Relaxed point defects in HgCa3O6 (C2)

Each is one defect in a periodic cell, named by the atoms that it adds and removes. Nearby atoms may have rearranged, and its site needn't be the most stable one. Unless it was free, the lattice is the bulk crystal's, which may come from another functional.

One interstitial Hg atom (Ca24Hg9O48, charge +2), loosely relaxed in r2SCAN:
81
Lattice="6.535 -7.2451 -0.0626 6.535 7.2451 -0.0626 -0.7114 0 12.4472" pbc="T T T"
Ca 9.78 -1.844 -0.084
Ca 6.532 -0.036 -0.053
Ca 9.802 1.797 -0.083
Ca 3.248 1.798 -0.016
O 7.684 -5.447 0.907
O 7.692 -1.838 0.924
O 10.978 -0.046 0.874
O 7.7 1.796 0.913
O 4.442 3.607 0.943
O 7.699 5.412 0.905
O 4.427 -3.633 0.956
O 4.428 -0.009 0.962
O 7.095 -6.264 2.004
O 7.075 -2.629 2.018
O 10.361 -0.817 1.99
O 7.094 1.005 2.011
O 10.367 2.812 1.992
O 7.109 4.609 2.011
O 3.845 -0.832 2.052
O 3.835 2.823 2.053
Ca 8.208 -4.443 3.013
Ca 8.21 -0.786 3.016
Ca 11.488 1.028 2.987
Ca 8.267 2.815 3.027
Ca 4.979 4.634 3.042
Ca 4.977 -2.619 3.098
Ca 1.739 -0.808 3.074
Ca 4.958 0.99 3.066
O 9.317 -2.589 4.048
O 6.137 2.807 4.091
O 6.155 6.532 4.053
O 6.107 -4.405 4.157
O 2.835 -2.583 4.193
O 6.108 -0.762 4.17
O 9.375 1.028 4.153
O 2.837 1.056 4.186
Hg 9.139 -2.54 5.997
Hg 6.323 2.648 6.031
Hg 6.39 6.784 5.977
Hg 6.166 -4.357 6.134
Hg 6.167 -0.751 6.146
Hg 9.449 1.068 6.129
Hg 2.926 -2.558 6.165
Hg 2.937 1.073 6.162
Hg 5.091 4.768 7.544
O 9.47 -2.521 8.017
O 6.335 6.545 8.004
O 6.266 -4.388 8.111
O 3.014 -2.575 8.148
O 6.259 -0.747 8.127
O 2.997 1.053 8.145
O 9.478 1.088 8.118
O 6.257 2.885 8.057
Ca 4.143 -4.398 9.21
Ca 7.317 -2.611 9.216
Ca 4.142 -0.807 9.217
Ca 7.37 0.996 9.23
Ca 0.887 1.046 9.268
Ca 7.566 4.634 9.292
Ca 10.51 -0.567 9.38
Ca 4.038 2.687 9.379
O 5.251 4.641 10.113
O 5.339 -6.199 10.248
O 8.451 -0.846 10.25
O 8.532 2.783 10.235
O 5.248 -2.637 10.257
O 2.026 -0.776 10.281
O 5.27 0.989 10.283
O 1.973 2.837 10.292
O 4.623 -5.48 11.332
O 7.898 -3.638 11.333
O 4.655 -1.819 11.342
O 7.916 -0.001 11.346
O 7.938 3.609 11.328
O 4.665 5.394 11.266
O 1.402 -0.002 11.383
O 4.656 1.782 11.387
Ca 5.798 -3.639 12.375
Ca 2.575 -1.816 12.412
Ca 5.833 3.606 12.374
Ca 5.838 7.229 12.373

One interstitial Hg atom (Ca24Hg9O48, charge -2), relaxed in r2SCAN:
81
Lattice="6.535 -7.2451 -0.0626 6.535 7.2451 -0.0626 -0.7114 0 12.4472" pbc="T T T"
O 7.718 -5.423 0.927
O 4.463 -3.62 0.935
O 7.699 -1.774 0.912
O 10.984 0.01 0.875
O 7.716 1.837 0.897
O 4.463 3.682 0.926
O 7.722 5.464 0.928
O 4.427 0.012 0.959
O 7.07 -6.23 2.003
O 7.103 -2.597 2.004
O 3.88 -0.862 2.039
O 10.342 -0.781 1.963
O 7.092 1.033 1.988
O 10.405 2.803 1.962
O 3.858 2.86 2.018
O 7.116 4.667 2.03
Ca 8.212 -0.749 3.039
Ca 11.502 1.011 3.025
Ca 8.271 2.851 3.016
Ca 8.259 -4.417 3.053
Ca 5 -2.622 3.094
Ca 4.947 1.027 3.076
Ca 4.966 4.656 3.095
Ca 1.748 -0.739 3.241
O 2.875 1.115 3.969
O 2.923 -2.677 4.15
O 9.342 -2.434 4.096
O 9.376 1.073 4.113
O 6.245 2.932 4.108
O 5.978 6.473 4.141
O 6.126 -4.395 4.158
O 6.106 -0.744 4.157
Hg 3.69 2.254 5.855
Hg 6.233 -4.383 6.142
Hg 9.391 -2.297 6.108
Hg 6.15 -0.692 6.144
Hg 9.461 1.1 6.104
Hg 6.424 2.966 6.116
Hg 5.98 6.452 6.149
Hg 2.988 -2.742 6.157
Hg 2.172 -0.042 6.45
O 6.278 -4.363 8.129
O 9.439 -2.394 8.113
O 6.25 -0.72 8.129
O 9.55 1.087 8.095
O 6.414 2.882 8.125
O 3.055 -2.648 8.171
O 6.157 6.474 8.16
O 2.978 1.053 8.362
Ca 4.125 2.825 9.081
Ca 4.166 -4.405 9.229
Ca 7.386 -2.571 9.189
Ca 10.66 -0.766 9.183
Ca 4.097 -0.735 9.223
Ca 7.423 1.043 9.184
Ca 7.417 4.644 9.17
Ca 0.901 1.023 9.254
O 8.528 -0.774 10.239
O 8.577 2.825 10.245
O 5.253 4.61 10.247
O 5.292 -6.22 10.276
O 5.28 -2.59 10.272
O 1.952 -0.867 10.326
O 5.327 1.049 10.256
O 2.001 2.865 10.296
O 7.925 -3.572 11.333
O 7.93 0.029 11.343
O 4.661 1.831 11.334
O 7.933 3.618 11.329
O 4.681 5.457 11.339
O 4.681 -5.413 11.371
O 4.655 -1.783 11.357
O 1.42 0.027 11.391
Ca 9.102 -1.787 12.321
Ca 5.817 0.032 12.347
Ca 9.113 1.822 12.325
Ca 5.834 3.652 12.35
Ca 5.842 -3.598 12.361
Ca 2.559 -1.804 12.409
Ca -0.683 0.013 12.434
Ca 2.576 1.85 12.379

One interstitial Hg atom (Ca24Hg9O48, charge -4), relaxed in r2SCAN:
81
Lattice="6.535 -7.2451 -0.0626 6.535 7.2451 -0.0626 -0.7114 0 12.4472" pbc="T T T"
Ca 6.545 0.006 -0.051
Ca 3.276 -1.839 -0.03
O 7.722 -5.438 0.901
O 4.459 -3.646 0.937
O 7.72 -1.796 0.939
O 10.997 0.023 0.874
O 7.714 1.813 0.946
O 4.472 3.671 0.895
O 7.724 5.449 0.927
O 4.438 -0.039 0.97
O 7.059 -6.243 1.968
O 7.024 -2.582 1.994
O 3.851 -0.898 2.039
O 10.36 -0.784 1.963
O 7.123 0.976 2.038
O 3.936 2.761 1.951
O 10.389 2.795 1.974
O 7.114 4.655 2.031
Ca 8.295 -4.389 2.998
Ca 11.516 1.002 3.034
Ca 8.251 2.839 3.048
Ca 4.974 -2.637 3.121
Ca 4.932 0.995 3.128
Ca 4.928 4.618 3.101
Ca 8.256 -0.841 3.193
Ca 1.745 -0.717 3.236
O 9.4 -2.619 3.882
O 2.865 1.134 3.944
O 6.13 -4.406 4.145
O 9.44 1.168 4.094
O 6.204 2.864 4.133
O 6.028 6.467 4.133
O 2.877 -2.655 4.156
O 6.014 -0.783 4.165
Hg 3.446 2.897 5.803
Hg 6.286 -4.387 6.132
Hg 9.481 1.208 6.117
Hg 6.293 2.868 6.143
Hg 6.109 6.455 6.145
Hg 2.942 -2.655 6.177
Hg 6.09 -0.718 6.177
Hg 8.922 -1.627 6.27
Hg 2.382 0.179 6.316
O 6.296 -4.391 8.126
O 9.562 1.149 8.142
O 6.388 2.839 8.146
O 3.041 -2.645 8.2
O 6.204 -0.731 8.191
O 6.211 6.439 8.16
O 9.532 -2.541 8.357
O 3.003 1.046 8.432
Ca 4.098 2.849 9.125
Ca 4.19 -4.404 9.232
Ca 7.465 -2.615 9.192
Ca 10.662 -0.823 9.157
Ca 4.102 -0.735 9.237
Ca 0.923 0.973 9.232
Ca 7.428 1.005 9.19
Ca 7.424 4.608 9.174
O 5.304 -6.237 10.28
O 5.297 -2.606 10.295
O 1.963 -0.917 10.341
O 8.536 -0.78 10.28
O 5.354 1.02 10.313
O 8.578 2.799 10.257
O 5.348 4.618 10.311
O 1.94 2.767 10.367
O 4.683 -5.425 11.37
O 7.931 -3.588 11.376
O 4.665 -1.799 11.38
O 1.418 -0.028 11.402
O 7.926 0.036 11.375
O 4.677 1.817 11.373
O 7.944 3.587 11.353
O 4.682 5.444 11.359
Ca 9.105 -1.796 12.342
Ca 9.112 1.799 12.343
Ca 5.845 -3.609 12.369
Ca -0.687 -0.007 12.422
Ca 2.589 1.801 12.38
Ca 5.844 3.629 12.375

One interstitial Hg atom (Ca24Hg9O48, charge +1, atomic moments summing to 0.8 μB), relaxed in r2SCAN:
81
Lattice="6.535 -7.2451 -0.0626 6.535 7.2451 -0.0626 -0.7114 0 12.4472" pbc="T T T"
Ca 9.805 -1.837 -0.091
Ca 3.264 1.809 -0.022
O 7.697 -5.437 0.906
O 7.703 -1.832 0.921
O 10.975 -0.039 0.898
O 7.702 1.804 0.91
O 7.688 5.418 0.927
O 4.423 -3.63 0.95
O 4.43 -0.004 0.956
O 4.447 3.615 0.974
O 7.099 -6.249 2.004
O 7.062 -2.619 2.009
O 3.838 -0.824 2.046
O 10.378 -0.833 2.011
O 7.105 0.99 2.001
O 10.365 2.81 1.986
O 7.089 4.616 2.032
O 3.837 2.827 2.08
Ca 8.208 -4.432 3.031
Ca 8.215 -0.794 3.032
Ca 11.496 1.028 3
Ca 8.258 2.813 3.03
Ca 4.96 -2.615 3.093
Ca 1.73 -0.796 3.089
Ca 4.968 0.991 3.068
Ca 4.977 4.626 3.136
O 9.272 -2.588 4.076
O 9.381 1.033 4.139
O 6.159 2.767 4.101
O 6.182 6.581 4.089
O 6.093 -4.385 4.162
O 2.832 -2.579 4.189
O 6.096 -0.772 4.169
O 2.849 1.063 4.185
Hg 9.05 -2.535 6.044
Hg 6.415 6.872 6.036
Hg 6.166 -4.347 6.142
Hg 6.162 -0.759 6.15
Hg 9.457 1.059 6.117
Hg 6.398 2.529 6.054
Hg 2.911 -2.557 6.165
Hg 2.935 1.085 6.163
Hg 5.093 4.703 7.148
O 6.25 -4.374 8.126
O 2.998 -2.572 8.15
O 9.396 -2.52 8.062
O 6.245 -0.758 8.135
O 2.997 1.06 8.15
O 9.509 1.067 8.106
O 6.318 2.784 8.085
O 6.314 6.59 8.064
Ca 4.127 -4.41 9.219
Ca 7.33 -2.606 9.233
Ca 4.125 -0.802 9.222
Ca 7.398 0.983 9.225
Ca 7.49 4.63 9.244
Ca 10.581 -0.682 9.261
Ca 0.882 1.052 9.279
Ca 4.077 2.745 9.312
O 5.256 4.639 10.13
O 8.532 2.799 10.235
O 5.294 -6.225 10.254
O 5.238 -2.631 10.265
O 2.005 -0.793 10.287
O 8.506 -0.835 10.251
O 5.265 0.995 10.271
O 1.996 2.835 10.303
O 4.636 -5.461 11.348
O 7.913 -3.63 11.339
O 7.927 -0.01 11.344
O 7.921 3.617 11.324
O 4.673 5.396 11.284
O 4.645 -1.813 11.354
O 1.395 0 11.387
O 4.656 1.802 11.367
Ca 9.091 1.799 12.347
Ca 5.804 -3.634 12.369
Ca 2.557 -1.814 12.406
Ca 5.822 -0.02 12.376
Ca 5.825 3.615 12.373
Ca 5.828 7.234 12.369

One interstitial Hg atom (Ca24Hg9O48, charge -1, atomic moments summing to 0.8 μB), relaxed in r2SCAN:
81
Lattice="6.535 -7.2451 -0.0626 6.535 7.2451 -0.0626 -0.7114 0 12.4472" pbc="T T T"
O 7.718 -5.43 0.942
O 4.457 -3.595 0.928
O 7.702 -1.778 0.91
O 10.989 0.021 0.872
O 7.719 1.842 0.904
O 4.458 3.668 0.929
O 7.731 5.467 0.936
O 4.427 0.02 0.968
O 7.114 -6.246 2.037
O 7.117 -2.601 2.006
O 10.344 -0.773 1.955
O 7.103 1.032 1.993
O 10.403 2.818 1.95
O 3.852 2.853 2.024
O 7.124 4.679 2.046
O 3.849 -0.816 2.061
Ca 8.23 -0.76 3.039
Ca 11.499 1.027 3.014
Ca 8.268 2.843 3.022
Ca 8.26 -4.404 3.06
Ca 5.002 -2.607 3.073
Ca 4.974 1.046 3.079
Ca 4.958 4.661 3.075
Ca 1.735 -0.766 3.239
O 2.93 -2.688 4.148
O 9.356 -2.481 4.111
O 6.117 -0.738 4.144
O 9.372 1.067 4.118
O 2.913 1.152 4.098
O 6.201 2.927 4.122
O 5.949 6.476 4.142
O 6.126 -4.383 4.151
Hg 3.578 2.022 6.039
Hg 6.225 -4.369 6.134
Hg 3.06 -2.832 6.145
Hg 9.424 -2.381 6.11
Hg 6.175 -0.699 6.127
Hg 9.458 1.088 6.107
Hg 6.339 2.968 6.118
Hg 5.845 6.465 6.147
Hg 2.033 -0.258 6.459
O 6.287 -4.351 8.119
O 9.49 -2.448 8.107
O 6.274 -0.714 8.111
O 9.539 1.089 8.096
O 6.365 2.911 8.118
O 6.13 6.512 8.147
O 3.081 -2.649 8.153
O 3.034 1.137 8.206
Ca 4.169 -4.402 9.23
Ca 7.401 -2.568 9.182
Ca 10.651 -0.754 9.196
Ca 4.144 -0.738 9.192
Ca 0.89 1.06 9.231
Ca 7.418 1.057 9.183
Ca 4.154 2.87 9.184
Ca 7.424 4.67 9.166
O 8.522 -0.773 10.234
O 8.563 2.845 10.23
O 5.305 -6.213 10.27
O 5.289 -2.575 10.256
O 2.006 -0.793 10.253
O 5.308 1.049 10.253
O 2.013 2.859 10.285
O 5.287 4.649 10.266
O 7.931 -3.59 11.323
O 4.661 -1.774 11.342
O 7.928 0.037 11.333
O 4.668 1.841 11.341
O 7.941 3.655 11.314
O 4.688 -5.407 11.362
O 1.421 0.024 11.352
O 4.678 5.465 11.356
Ca 9.099 -1.782 12.322
Ca 9.113 1.837 12.316
Ca 5.843 -3.594 12.356
Ca 2.566 -1.78 12.394
Ca -0.678 0.019 12.436
Ca 5.822 0.033 12.352
Ca 2.571 1.845 12.386
Ca 5.846 3.662 12.364

One interstitial Hg atom (Ca24Hg9O48, charge -3, atomic moments summing to 0.8 μB), relaxed in r2SCAN:
81
Lattice="6.535 -7.2451 -0.0626 6.535 7.2451 -0.0626 -0.7114 0 12.4472" pbc="T T T"
Ca 3.271 -1.817 -0.021
O 7.715 -5.428 0.923
O 4.457 -3.629 0.946
O 7.709 -1.783 0.927
O 10.988 0.019 0.88
O 7.713 1.829 0.926
O 4.465 3.674 0.921
O 7.72 5.459 0.941
O 4.43 -0.01 0.979
O 7.058 -6.233 1.996
O 7.051 -2.586 1.995
O 10.352 -0.786 1.965
O 7.097 1.011 2.013
O 3.885 2.816 2
O 10.394 2.801 1.976
O 7.108 4.663 2.042
O 3.868 -0.876 2.057
Ca 8.261 -4.397 3.035
Ca 11.498 1.006 3.04
Ca 8.256 2.848 3.039
Ca 4.986 -2.63 3.117
Ca 8.235 -0.788 3.099
Ca 4.941 1.013 3.114
Ca 4.938 4.638 3.114
Ca 1.74 -0.723 3.256
O 9.349 -2.548 3.979
O 2.869 1.135 3.969
O 9.389 1.12 4.101
O 6.217 2.895 4.128
O 5.999 6.47 4.141
O 6.119 -4.402 4.163
O 2.899 -2.664 4.161
O 6.09 -0.763 4.173
Hg 3.545 2.548 5.831
Hg 6.255 -4.39 6.148
Hg 9.366 -1.892 6.136
Hg 9.455 1.111 6.118
Hg 6.353 2.923 6.136
Hg 2.966 -2.719 6.174
Hg 6.186 -0.725 6.164
Hg 6.015 6.449 6.159
Hg 2.259 0.046 6.404
O 6.283 -4.384 8.136
O 9.541 1.125 8.135
O 6.397 2.863 8.14
O 3.049 -2.644 8.191
O 6.255 -0.736 8.156
O 6.187 6.461 8.177
O 9.479 -2.502 8.262
O 2.991 1.042 8.4
Ca 4.105 2.841 9.099
Ca 4.172 -4.408 9.235
Ca 7.424 -2.599 9.195
Ca 10.651 -0.795 9.167
Ca 4.106 -0.736 9.234
Ca 7.426 1.029 9.199
Ca 7.418 4.631 9.182
Ca 0.91 0.996 9.258
O 5.293 -6.231 10.286
O 5.286 -2.596 10.288
O 1.963 -0.889 10.345
O 8.526 -0.78 10.27
O 5.339 1.037 10.287
O 1.974 2.813 10.343
O 8.574 2.819 10.262
O 5.294 4.609 10.283
O 4.678 -5.419 11.376
O 7.926 -3.582 11.363
O 4.658 -1.789 11.374
O 1.418 0 11.407
O 7.927 0.036 11.368
O 4.664 1.821 11.358
O 7.936 3.611 11.352
O 4.681 5.452 11.353
Ca 9.105 -1.792 12.335
Ca 9.11 1.814 12.341
Ca 5.839 -3.604 12.368
Ca -0.689 0.004 12.438
Ca 5.822 0.022 12.375
Ca 2.58 1.827 12.392
Ca 5.835 3.643 12.369

One interstitial O atom (Ca24Hg8O49, charge -2), loosely relaxed in r2SCAN:
81
Lattice="6.535 -7.2451 -0.0626 6.535 7.2451 -0.0626 -0.7114 0 12.4472" pbc="T T T"
O 7.716 -5.439 0.917
O 7.709 -1.821 0.926
O 10.972 -0.008 0.887
O 7.7 1.815 0.933
O 7.685 5.434 0.91
O 4.447 -3.627 0.959
O 4.426 0.001 0.97
O 4.428 3.626 0.965
O 7.072 -6.231 2.004
O 7.077 -2.626 2.013
O 10.373 -0.82 1.986
O 7.092 0.982 2.011
O 3.823 2.803 2.049
O 10.379 2.812 1.997
O 7.077 4.622 2.004
O 3.838 -0.829 2.062
Ca 11.498 0.999 3.029
Ca 8.248 -4.421 3.082
Ca 4.965 -2.607 3.102
Ca 1.687 -0.798 3.119
Ca 8.226 -0.794 3.069
Ca 4.947 1.034 3.139
Ca 8.233 2.828 3.058
Ca 4.949 4.606 3.147
O 9.33 -2.531 4.055
O 2.779 0.997 4.122
O 9.386 1.056 4.12
O 6.185 2.862 4.071
O 6.098 -4.39 4.163
O 2.845 -2.569 4.186
O 6.092 -0.761 4.165
O 6.095 6.485 4.162
Hg 6.194 -4.368 6.146
Hg 9.365 -2.442 6.08
Hg 9.438 1.069 6.114
Hg 6.353 2.876 6.089
Hg 6.184 6.477 6.149
Hg 2.903 -2.547 6.178
Hg 6.173 -0.721 6.154
Hg 2.826 0.971 6.15
O 4.089 2.889 6.464
O 6.244 -4.384 8.127
O 9.382 -2.36 8.105
O 6.23 -0.734 8.136
O 9.546 1.077 8.097
O 6.497 2.853 8.109
O 6.239 6.471 8.133
O 3.014 -2.584 8.163
O 2.863 0.862 8.175
Ca 4.118 2.841 8.784
Ca 4.13 -4.413 9.223
Ca 7.387 -2.586 9.182
Ca 4.107 -0.781 9.228
Ca 10.646 -0.792 9.15
Ca 7.405 1.034 9.191
Ca 7.408 4.623 9.185
Ca 0.856 0.991 9.254
O 5.235 1.06 10.197
O 2.012 2.805 10.238
O 5.233 4.572 10.202
O 5.255 -6.24 10.264
O 5.263 -2.619 10.272
O 1.974 -0.841 10.331
O 8.517 -0.784 10.252
O 8.575 2.825 10.268
O 7.943 -3.629 11.281
O 7.922 3.618 11.347
O 4.662 5.411 11.304
O 4.661 -5.43 11.366
O 4.653 -1.811 11.366
O 1.387 0.005 11.407
O 7.918 0.018 11.358
O 4.666 1.767 11.376
Ca 9.1 -1.818 12.318
Ca 9.092 1.813 12.348
Ca 5.796 3.604 12.321
Ca 5.842 -3.625 12.359
Ca 2.551 -1.81 12.414
Ca 5.815 0.009 12.355
Ca 2.58 1.825 12.352
Ca 5.82 7.24 12.357

One interstitial O atom (Ca24Hg8O49, charge -4), loosely relaxed in r2SCAN:
81
Lattice="6.535 -7.2451 -0.0626 6.535 7.2451 -0.0626 -0.7114 0 12.4472" pbc="T T T"
Ca 6.535 3.584 -0.049
Ca 6.434 7.136 0.162
O 10.678 0.077 0.778
O 7.837 5.253 0.827
O 7.891 -5.081 0.873
O 7.591 -1.826 0.933
O 7.693 1.731 0.899
O 4.419 3.696 0.948
O 4.409 -3.595 0.977
O 4.426 0.014 0.968
O 7.249 -6.033 1.835
O 10.027 -0.649 1.89
O 7.439 4.359 1.926
O 3.749 -0.768 2.046
O 7.061 0.997 2.03
O 10.399 2.803 2.012
O 7.036 -2.623 2.059
O 3.946 2.817 2.056
O 6.06 6.456 2.209
Ca 11.55 0.905 2.99
Ca 5.06 4.756 3.043
Ca 8.297 -4.351 3.055
Ca 4.954 -2.552 3.149
Ca 1.546 -0.823 3.079
Ca 8.101 -0.817 3.147
Ca 8.304 2.716 3.108
Ca 4.938 1.012 3.154
O 6.123 -4.427 4.14
O 9.482 -2.562 4.065
O 5.964 -0.687 4.108
O 2.814 -2.605 4.225
O 9.399 0.971 4.174
O 2.78 1.073 4.205
O 6.166 2.881 4.169
O 6.115 6.476 4.536
Hg 6.19 -4.407 6.144
Hg 9.543 -2.563 6.084
Hg 6.854 -1.444 6.105
Hg 9.436 0.989 6.148
Hg 6.188 2.906 6.145
Hg 2.907 -2.555 6.196
Hg 2.878 1.073 6.179
Hg 6.173 6.509 6.48
O 9.651 -2.581 8.111
O 9.531 1.015 8.132
O 6.259 2.945 8.136
O 6.213 -4.456 8.165
O 2.953 -2.583 8.184
O 6.138 -0.649 8.239
O 2.92 1.061 8.167
O 6.258 6.508 8.468
Ca 7.347 -2.513 9.064
Ca 7.334 0.992 9.139
Ca 4.116 -4.467 9.246
Ca 4.139 -0.786 9.183
Ca 4.122 2.828 9.208
Ca 10.651 -0.826 9.269
Ca 7.4 4.671 9.28
Ca 0.83 1.058 9.39
O 5.23 -2.683 10.232
O 8.528 -0.795 10.218
O 8.512 2.785 10.2
O 5.209 -6.251 10.34
O 5.229 1.018 10.26
O 2.015 2.859 10.256
O 5.25 4.562 10.323
O 2.042 -0.74 10.369
O 7.903 -3.543 11.232
O 4.663 -1.81 11.298
O 7.826 -0.003 11.263
O 7.944 3.644 11.291
O 4.631 -5.428 11.435
O 4.645 1.825 11.371
O 4.608 5.373 11.397
O 1.354 0.033 11.457
Ca 8.997 -1.789 12.343
Ca 9.033 1.868 12.328
Ca 5.786 -3.613 12.357
Ca 2.6 -1.78 12.399
Ca 5.789 -0.008 12.367
Ca 2.589 1.867 12.386

One interstitial O atom (Ca24Hg8O49, charge -1, atomic moments summing to 0.9 μB), relaxed in r2SCAN:
81
Lattice="6.535 -7.2451 -0.0626 6.535 7.2451 -0.0626 -0.7114 0 12.4472" pbc="T T T"
O 7.711 -5.437 0.917
O 7.705 -1.816 0.922
O 10.965 -0.006 0.891
O 7.693 1.814 0.928
O 7.688 5.432 0.91
O 4.443 -3.62 0.955
O 4.43 0.006 0.967
O 4.426 3.621 0.965
O 7.08 -6.234 2.008
O 7.088 -2.625 2.013
O 10.368 -0.819 1.99
O 7.089 0.99 2.015
O 10.379 2.814 1.991
O 7.081 4.621 2.004
O 3.836 -0.815 2.062
O 3.826 2.802 2.056
Ca 11.501 1.004 3.029
Ca 8.242 2.826 3.041
Ca 8.243 -4.424 3.076
Ca 4.972 -2.605 3.095
Ca 1.683 -0.808 3.108
Ca 8.228 -0.797 3.062
Ca 4.95 1.03 3.136
Ca 4.953 4.613 3.123
O 9.346 -2.544 4.09
O 2.771 0.988 4.148
O 9.381 1.055 4.118
O 6.189 2.877 4.107
O 6.1 -4.389 4.159
O 2.844 -2.573 4.18
O 6.098 -0.758 4.162
O 6.094 6.478 4.158
Hg 6.182 -4.364 6.142
Hg 9.389 -2.472 6.094
Hg 6.171 -0.721 6.148
Hg 2.777 0.927 6.148
Hg 9.447 1.072 6.106
Hg 6.384 2.907 6.099
Hg 6.175 6.494 6.143
Hg 2.908 -2.549 6.169
O 4.164 2.685 6.559
O 6.237 -4.372 8.125
O 9.416 -2.421 8.097
O 6.236 -0.73 8.131
O 9.543 1.074 8.09
O 6.482 2.892 8.098
O 6.233 6.484 8.128
O 3.011 -2.573 8.154
O 2.839 0.895 8.151
Ca 4.122 2.826 8.938
Ca 10.643 -0.795 9.146
Ca 4.123 -4.409 9.22
Ca 7.385 -2.585 9.177
Ca 4.111 -0.786 9.217
Ca 7.411 1.035 9.182
Ca 7.413 4.655 9.193
Ca 0.827 1.01 9.258
O 8.517 -0.786 10.24
O 5.245 1.048 10.183
O 2.013 2.809 10.237
O 5.237 4.584 10.207
O 5.245 -6.239 10.263
O 5.262 -2.612 10.261
O 1.987 -0.806 10.316
O 8.555 2.833 10.252
O 7.939 -3.63 11.279
O 7.916 0.019 11.34
O 4.659 1.785 11.337
O 7.923 3.63 11.338
O 4.658 5.414 11.309
O 4.653 -5.428 11.361
O 4.653 -1.803 11.355
O 1.378 0.009 11.4
Ca 9.095 -1.815 12.318
Ca 12.348 -0.003 12.298
Ca 9.088 1.817 12.34
Ca 5.8 3.611 12.327
Ca 5.836 -3.62 12.356
Ca 2.554 -1.802 12.407
Ca 5.815 0.013 12.351
Ca 2.573 1.823 12.36

Ca in place of one Hg atom (Ca25Hg7O48, charge -2), relaxed in r2SCAN:
80
Lattice="6.535 -7.2451 -0.0626 6.535 7.2451 -0.0626 -0.7114 0 12.4472" pbc="T T T"
Ca 6.517 0.019 -0.062
Ca 6.498 -3.589 -0.049
Ca 3.249 -1.794 -0.019
Ca 3.257 1.82 -0.02
O 7.664 -5.41 0.918
O 7.696 -1.766 0.931
O 10.946 0.005 0.904
O 7.683 1.83 0.944
O 7.684 5.424 0.936
O 4.412 -3.616 0.987
O 4.422 0.026 0.984
O 4.418 3.629 0.971
O 7.125 -6.3 1.992
O 7.065 -2.568 2.025
O 10.338 -0.797 2.007
O 7.058 1.041 2.046
O 10.3 2.8 1.982
O 7.003 4.65 2.013
O 3.815 -0.8 2.075
O 3.797 2.834 2.075
Ca 8.158 -4.416 3.027
Ca 11.52 1.078 3.017
Ca 8.193 -0.754 3.077
Ca 4.936 1.019 3.114
Ca 8.223 2.91 3.125
Ca 4.92 4.656 3.107
Ca 4.883 -2.657 3.203
Ca 1.684 -0.827 3.185
O 6.147 -4.423 4.036
O 2.704 -2.532 4.15
O 9.325 -2.548 4.143
O 9.354 1.07 4.124
O 6.094 -0.713 4.168
O 2.811 1.087 4.217
O 6.037 2.883 4.176
O 6.046 6.497 4.182
Hg 9.412 -2.532 6.124
Hg 9.46 1.15 6.118
Ca 6.275 -4.421 6.154
Hg 3.754 -2.972 6.178
Hg 6.134 -0.773 6.166
Hg 2.886 1.073 6.202
Hg 6.17 2.889 6.154
Hg 6.163 6.522 6.165
O 9.532 -2.564 8.105
O 9.516 1.054 8.117
O 6.241 2.862 8.136
O 6.237 6.529 8.149
O 6.254 -0.748 8.161
O 2.978 1.09 8.185
O 6.345 -4.39 8.275
O 2.911 -2.487 8.28
Ca 4.144 -4.327 9.173
Ca 7.367 -2.634 9.229
Ca 4.076 -0.819 9.215
Ca 10.647 -0.776 9.175
Ca 7.392 1.013 9.194
Ca 4.137 2.833 9.249
Ca 7.444 4.653 9.165
Ca 0.826 1.085 9.331
O 8.524 -0.811 10.245
O 8.508 2.784 10.249
O 5.202 -6.265 10.293
O 5.275 -2.576 10.325
O 5.26 1.01 10.272
O 5.271 4.645 10.266
O 1.96 -0.774 10.352
O 2.065 2.858 10.361
O 7.909 0.005 11.335
O 7.922 3.63 11.335
O 4.641 -5.402 11.374
O 7.902 -3.619 11.37
O 4.624 -1.772 11.4
O 4.654 1.822 11.372
O 4.629 5.424 11.368
O 1.362 0.045 11.451
Ca 9.071 -1.801 12.348
Ca 12.332 0.003 12.312
Ca 9.074 1.827 12.341
Ca 5.819 3.631 12.37

Ca in place of one Hg atom (Ca25Hg7O48, charge -4), loosely relaxed in r2SCAN:
80
Lattice="6.535 -7.2451 -0.0626 6.535 7.2451 -0.0626 -0.7114 0 12.4472" pbc="T T T"
Ca 6.536 -7.242 -0.064
Ca 6.534 -3.59 -0.062
Ca 6.533 0.018 -0.064
Ca 3.275 -1.801 -0.022
Ca 3.271 1.816 -0.016
O 7.695 -5.389 0.938
O 7.711 -1.777 0.933
O 10.983 0.032 0.857
O 7.691 1.84 0.941
O 7.719 5.418 0.928
O 4.422 -3.621 0.977
O 4.447 0.012 0.974
O 4.412 3.624 0.972
O 7.166 -6.296 1.995
O 7.036 -2.573 2.004
O 10.382 -0.781 1.958
O 7.1 1.019 2.038
O 10.312 2.784 1.963
O 7 4.671 1.999
O 3.84 -0.813 2.063
O 3.861 2.761 2.06
Ca 11.54 1.052 2.994
Ca 8.218 -4.328 3.124
Ca 8.26 -0.812 3.112
Ca 4.974 0.989 3.128
Ca 8.232 2.913 3.11
Ca 4.913 4.641 3.14
Ca 4.889 -2.668 3.227
Ca 1.709 -0.817 3.185
O 6.099 -4.47 4.017
O 9.464 -2.481 3.991
O 2.692 -2.539 4.113
O 6.124 -0.724 4.145
O 9.378 1.089 4.121
O 2.855 1.069 4.211
O 6.083 2.848 4.178
O 6.09 6.502 4.181
Hg 8.577 -2.868 6.118
Hg 9.451 1.107 6.113
Ca 6.155 -4.558 6.16
Hg 3.811 -2.804 6.206
Hg 6.183 -0.85 6.16
Hg 2.914 1.114 6.207
Hg 6.179 2.877 6.16
Hg 6.177 6.474 6.159
O 9.508 1.072 8.108
O 6.273 2.847 8.142
O 6.27 6.504 8.14
O 9.662 -2.532 8.208
O 6.249 -0.73 8.175
O 2.982 1.089 8.201
O 6.25 -4.47 8.304
O 2.892 -2.489 8.336
Ca 7.466 -2.668 9.097
Ca 10.65 -0.815 9.135
Ca 4.137 -4.327 9.206
Ca 4.101 -0.814 9.205
Ca 7.386 0.989 9.193
Ca 4.124 2.914 9.21
Ca 7.443 4.64 9.183
Ca 0.817 1.055 9.33
O 5.191 -6.295 10.328
O 5.323 -2.57 10.319
O 8.521 -0.811 10.258
O 5.258 1.018 10.28
O 8.493 2.758 10.263
O 5.354 4.67 10.319
O 1.975 -0.783 10.362
O 2.046 2.787 10.357
O 7.935 -3.621 11.344
O 7.908 0.009 11.349
O 7.944 3.624 11.35
O 4.662 -5.389 11.386
O 4.644 -1.777 11.389
O 4.665 1.839 11.377
O 4.639 5.418 11.392
O 1.376 0.035 11.462
Ca 9.082 -1.802 12.343
Ca 9.086 1.814 12.337
Ca 5.823 3.633 12.383
